Relaxed surfaces of La4AlN3 (I4mm)

Miller indices refer to the conventional cell with roughly a = 3.8 Å, c = 23.4 Å. A slab's termination, or an adsorbate's site, needn't be the most stable one. Unless it was free, the lattice is the bulk crystal's, which may come from another functional.

A (110) slab (4 Al, 16 La and 12 N atoms), relaxed in r2SCAN:
32
Lattice="5.318 0 0 -2.659 11.7426 0 0 0 23.617" pbc="T T F"
La 2.659 11.649 7.679
Al 2.659 2.101 7.934
La 0 3.995 7.863
La 2.659 6.441 7.933
La 0 8.939 7.931
N 2.659 4.033 7.999
N 0 6.523 8.007
N 2.659 9.398 8.022
N 0 3.923 10.313
N 0 9.115 10.29
Al 0 1.981 10.371
N 2.659 6.5 10.361
La 2.659 3.865 10.525
La 0 6.466 10.516
La 2.659 9.059 10.505
La 0 11.707 10.527
La 0 3.865 13.092
La 2.659 6.466 13.101
La 0 9.059 13.112
La 2.659 11.707 13.09
Al 2.659 1.981 13.246
N 2.659 3.923 13.304
N 0 6.5 13.256
N 2.659 9.115 13.327
N 0 4.033 15.618
N 2.659 6.523 15.61
N 0 9.398 15.595
Al 0 2.101 15.683
La 0 6.441 15.684
La 2.659 8.939 15.686
La 2.659 3.995 15.754
La 0 11.649 15.938

A (110) slab with AlLa4N beyond the crystal's formula (8 Al, 32 La and 22 N atoms), relaxed in r2SCAN:
62
Lattice="5.318 0 0 0 23.4851 0 0 0 23.617" pbc="T T F"
La 2.659 11.584 7.709
La 0 23.394 7.688
La 0 4.061 7.943
La 2.659 6.706 7.923
Al 0 13.816 7.904
La 2.659 15.716 7.852
La 0 18.167 7.936
La 2.659 20.691 7.943
Al 2.659 1.894 8.001
N 0 6.495 8.02
La 0 9.036 7.981
N 2.659 9.145 7.968
N 0 15.757 7.989
N 2.659 18.279 8
N 0 21.157 8.025
N 2.659 6.505 10.324
N 0 9.15 10.341
N 2.659 15.658 10.3
N 2.659 20.865 10.299
Al 0 1.996 10.416
N 0 3.952 10.373
Al 2.659 13.717 10.354
N 0 18.23 10.357
La 0 6.542 10.521
La 2.659 9.144 10.522
La 0 11.679 10.533
La 0 15.587 10.52
La 2.659 18.192 10.511
La 0 20.788 10.519
La 2.659 3.934 10.582
La 2.659 23.433 10.571
La 0 3.934 13.035
La 0 23.433 13.046
La 2.659 6.542 13.096
La 0 9.144 13.095
La 2.659 11.679 13.084
La 2.659 15.587 13.097
La 0 18.192 13.106
La 2.659 20.788 13.098
Al 2.659 1.996 13.201
N 2.659 3.952 13.244
N 0 6.505 13.293
N 2.659 9.15 13.276
Al 0 13.717 13.263
N 0 15.658 13.317
N 2.659 18.23 13.26
N 0 20.865 13.318
Al 0 1.894 15.616
N 2.659 6.495 15.597
La 2.659 9.036 15.636
N 0 9.145 15.649
N 2.659 15.757 15.628
N 0 18.279 15.617
N 2.659 21.157 15.592
La 2.659 4.061 15.674
La 0 6.706 15.694
Al 2.659 13.816 15.713
La 2.659 18.167 15.681
La 0 20.691 15.674
La 0 15.716 15.765
La 0 11.584 15.908
La 2.659 23.394 15.929

A (110) slab with La8N2 beyond the crystal's formula (8 Al, 40 La and 26 N atoms), relaxed in r2SCAN:
74
Lattice="5.318 0 0 0 23.4851 0 0 0 26.276" pbc="T T F"
La 2.659 11.582 7.732
La 0 23.095 7.674
La 0 4.151 7.94
La 2.659 6.738 7.936
La 2.659 15.742 7.91
La 0 18.402 7.914
N 0 6.532 8.02
La 0 9.077 8.026
N 2.659 9.223 8
Al 0 13.561 7.966
N 2.659 18.116 7.995
N 0 20.829 7.964
La 2.659 20.73 8.053
N 0 3.963 10.295
N 2.659 6.512 10.345
N 2.659 15.665 10.327
N 0 18.2 10.328
Al 0 2.005 10.398
N 0 9.192 10.415
Al 2.659 13.732 10.44
N 2.659 20.888 10.422
La 2.659 23.456 10.426
La 0 6.526 10.541
La 2.659 18.23 10.525
La 2.659 3.912 10.552
La 2.659 9.086 10.58
La 0 11.721 10.568
La 0 15.66 10.58
La 0 20.825 10.579
La 0 0.049 13.138
Al 2.659 2.018 13.138
La 0 3.909 13.138
N 2.659 3.969 13.138
N 0 6.512 13.138
La 2.659 6.484 13.138
La 0 9.054 13.138
N 2.659 9.254 13.138
La 2.659 11.813 13.138
Al 0 13.79 13.138
La 2.659 15.649 13.138
N 0 15.735 13.138
N 2.659 18.222 13.138
La 0 18.254 13.138
La 2.659 20.816 13.138
N 0 20.968 13.138
La 2.659 3.912 15.724
La 0 6.526 15.735
La 2.659 9.086 15.696
La 0 11.721 15.708
La 0 15.66 15.696
La 0 20.825 15.697
Al 2.659 13.732 15.836
La 2.659 18.23 15.751
Al 0 2.005 15.878
N 2.659 6.512 15.931
N 0 9.192 15.861
N 2.659 15.665 15.949
N 0 18.2 15.948
N 2.659 20.888 15.854
La 2.659 23.456 15.85
N 0 3.963 15.981
La 0 9.077 18.25
La 2.659 20.73 18.223
La 0 4.151 18.336
N 0 6.532 18.256
La 2.659 6.738 18.34
N 2.659 9.223 18.276
Al 0 13.561 18.31
N 2.659 18.116 18.281
N 0 20.829 18.312
La 2.659 15.742 18.366
La 0 18.402 18.362
La 2.659 11.582 18.544
La 0 23.095 18.602

A (110) slab with La8N4 beyond the crystal's formula (8 Al, 40 La and 28 N atoms), relaxed in r2SCAN:
76
Lattice="5.318 0 0 0 23.4851 0 0 0 26.276" pbc="T T F"
La 2.659 11.583 7.724
La 0 23.258 7.681
La 2.659 6.728 7.94
Al 0 13.815 7.932
N 0 15.742 7.939
La 2.659 15.718 7.854
La 0 18.162 7.923
La 0 4.142 7.955
N 0 6.515 8.029
La 0 9.048 8.018
N 2.659 9.208 7.993
N 2.659 18.203 7.994
La 2.659 20.645 7.965
N 0 21.094 8.01
N 0 3.959 10.32
N 2.659 6.507 10.345
N 2.659 15.654 10.33
N 2.659 20.876 10.331
Al 0 1.997 10.402
N 0 9.178 10.407
Al 2.659 13.724 10.381
N 0 18.219 10.358
La 2.659 0.015 10.456
La 0 11.711 10.521
La 0 15.619 10.514
La 2.659 18.177 10.534
La 2.659 3.902 10.556
La 0 6.523 10.55
La 2.659 9.096 10.578
La 0 20.769 10.56
Al 2.659 2.006 13.138
La 0 3.901 13.138
N 2.659 3.959 13.138
N 0 6.498 13.138
La 2.659 6.486 13.138
La 0 9.061 13.138
N 2.659 9.225 13.138
La 2.659 11.829 13.138
Al 0 13.772 13.138
La 2.659 15.591 13.138
N 0 15.707 13.138
La 0 18.186 13.138
N 2.659 18.218 13.138
La 2.659 20.788 13.138
N 0 20.932 13.138
La 0 23.481 13.138
La 2.659 3.902 15.72
La 0 6.523 15.726
La 2.659 9.096 15.698
La 2.659 18.177 15.742
La 0 20.769 15.716
La 2.659 0.015 15.82
La 0 11.711 15.755
La 0 15.619 15.762
Al 0 1.997 15.874
N 2.659 6.507 15.931
N 0 9.178 15.869
Al 2.659 13.724 15.895
N 2.659 15.654 15.946
N 0 18.219 15.918
N 2.659 20.876 15.945
N 0 3.959 15.956
N 0 6.515 18.247
La 0 4.142 18.321
La 2.659 6.728 18.336
La 0 9.048 18.258
N 2.659 9.208 18.283
Al 0 13.815 18.344
N 0 15.742 18.337
N 2.659 18.203 18.282
La 2.659 20.645 18.311
N 0 21.094 18.266
La 2.659 15.718 18.422
La 0 18.162 18.353
La 2.659 11.583 18.552
La 0 23.258 18.595

A (110) slab with AlLa4N beyond the crystal's formula (5 Al, 20 La and 13 N atoms), relaxed in r2SCAN:
38
Lattice="5.318 0 0 -2.659 11.7426 0 0 0 26.276" pbc="T T F"
La 2.659 11.539 7.719
La 0 4.041 7.912
La 2.66 6.711 7.905
Al 2.659 1.82 7.967
N -0.003 6.479 7.989
La -0.001 9.051 8.02
N 2.661 9.153 7.973
N 0.001 3.937 10.305
N 2.659 6.493 10.321
Al 0 1.998 10.421
N 0 9.16 10.407
La 0 6.509 10.517
La 2.659 3.927 10.58
La 2.658 9.081 10.565
La -0.001 11.693 10.557
La -0.001 0.067 13.138
Al 2.659 2.047 13.138
La 0 3.918 13.138
N 2.66 3.994 13.138
N 0 6.482 13.138
La 2.659 6.517 13.138
La -0.001 9.047 13.138
N 2.662 9.244 13.138
La 2.659 3.927 15.696
La 2.658 9.081 15.711
La -0.001 11.693 15.719
La 0 6.509 15.759
Al 0 1.998 15.855
N 0 9.16 15.869
N 0.001 3.937 15.971
N 2.659 6.493 15.955
Al 2.659 1.82 18.309
N -0.003 6.479 18.287
La -0.001 9.051 18.256
N 2.661 9.153 18.303
La 0 4.041 18.364
La 2.66 6.711 18.371
La 2.659 11.539 18.557

A (110) slab with La8N4 beyond the crystal's formula (3 Al, 20 La and 13 N atoms), relaxed in r2SCAN:
36
Lattice="5.318 0 0 -2.659 11.7426 0 0 0 26.276" pbc="T T F"
La 2.659 11.421 7.711
La 0 4.104 7.934
La 2.659 6.694 7.943
N -0.001 6.435 8.025
N 2.659 9.164 7.998
La 0 9.012 8.053
N 0.001 3.946 10.313
N 2.659 6.473 10.349
Al 0 1.995 10.399
N 0 9.174 10.424
La 2.659 0 10.454
La 0 6.501 10.547
La 2.659 3.894 10.55
La 2.658 9.088 10.595
La -0.001 0.054 13.138
Al 2.659 2.018 13.138
La 0 3.887 13.138
N 2.659 3.968 13.138
N -0.001 6.505 13.138
La 2.659 6.47 13.138
La -0.001 9.073 13.138
N 2.66 9.24 13.138
La 2.659 3.894 15.726
La 0 6.501 15.729
La 2.658 9.088 15.681
La 2.659 0 15.822
Al 0 1.995 15.877
N 2.659 6.473 15.927
N 0 9.174 15.852
N 0.001 3.946 15.963
La 0 9.012 18.223
La 0 4.104 18.342
N -0.001 6.435 18.251
La 2.659 6.694 18.333
N 2.659 9.164 18.278
La 2.659 11.421 18.565

A (110) slab with Al2La8 beyond the crystal's formula (10 Al, 40 La and 24 N atoms), relaxed in r2SCAN:
74
Lattice="5.318 0 0 0 23.4851 0 0 0 26.276" pbc="T T F"
Al 0 13.397 7.788
La 0 23.376 7.798
Al 2.659 1.871 7.933
La 0 4.037 7.914
La 2.659 6.714 7.888
La 2.659 11.637 7.868
La 0 18.593 7.924
N 0 6.499 7.983
La 0 9.064 7.99
N 2.659 9.11 7.991
La 2.659 15.167 7.957
N 0 20.957 8.009
La 2.659 21.04 8.132
N 0 3.963 10.32
N 2.659 6.499 10.319
N 2.659 15.616 10.335
N 0 18.242 10.276
Al 0 2.028 10.449
N 0 9.177 10.376
La 0 6.516 10.507
La 0 11.715 10.542
La 0 15.66 10.546
La 2.659 18.226 10.526
N 2.659 20.896 10.47
La 2.659 3.942 10.577
La 2.659 9.07 10.557
Al 2.659 13.682 10.615
La 0 20.853 10.611
La 2.659 23.472 10.57
La 0 0.108 13.138
Al 2.659 2.069 13.138
La 0 3.946 13.138
N 2.659 4.012 13.138
N 0 6.511 13.138
La 2.659 6.525 13.138
La 0 9.047 13.138
N 2.659 9.182 13.138
La 2.659 11.722 13.138
Al 0 13.78 13.138
N 0 15.723 13.138
La 2.659 15.679 13.138
La 0 18.243 13.138
N 2.659 18.226 13.138
La 2.659 20.782 13.138
N 0 20.988 13.138
La 2.659 3.942 15.699
La 2.659 9.07 15.719
La 0 11.715 15.734
Al 2.659 13.682 15.661
La 0 15.66 15.73
La 0 20.853 15.665
La 2.659 23.472 15.706
Al 0 2.028 15.827
La 0 6.516 15.769
La 2.659 18.226 15.75
N 2.659 20.896 15.806
N 0 9.177 15.9
N 2.659 15.616 15.941
N 0 3.963 15.956
N 2.659 6.499 15.957
N 0 18.242 16
La 2.659 21.04 18.143
Al 2.659 1.871 18.343
N 0 6.499 18.293
La 0 9.064 18.286
N 2.659 9.11 18.285
La 2.659 15.167 18.319
N 0 20.957 18.267
La 0 4.037 18.362
La 2.659 6.714 18.388
La 2.659 11.637 18.408
La 0 18.593 18.352
Al 0 13.397 18.488
La 0 23.376 18.478
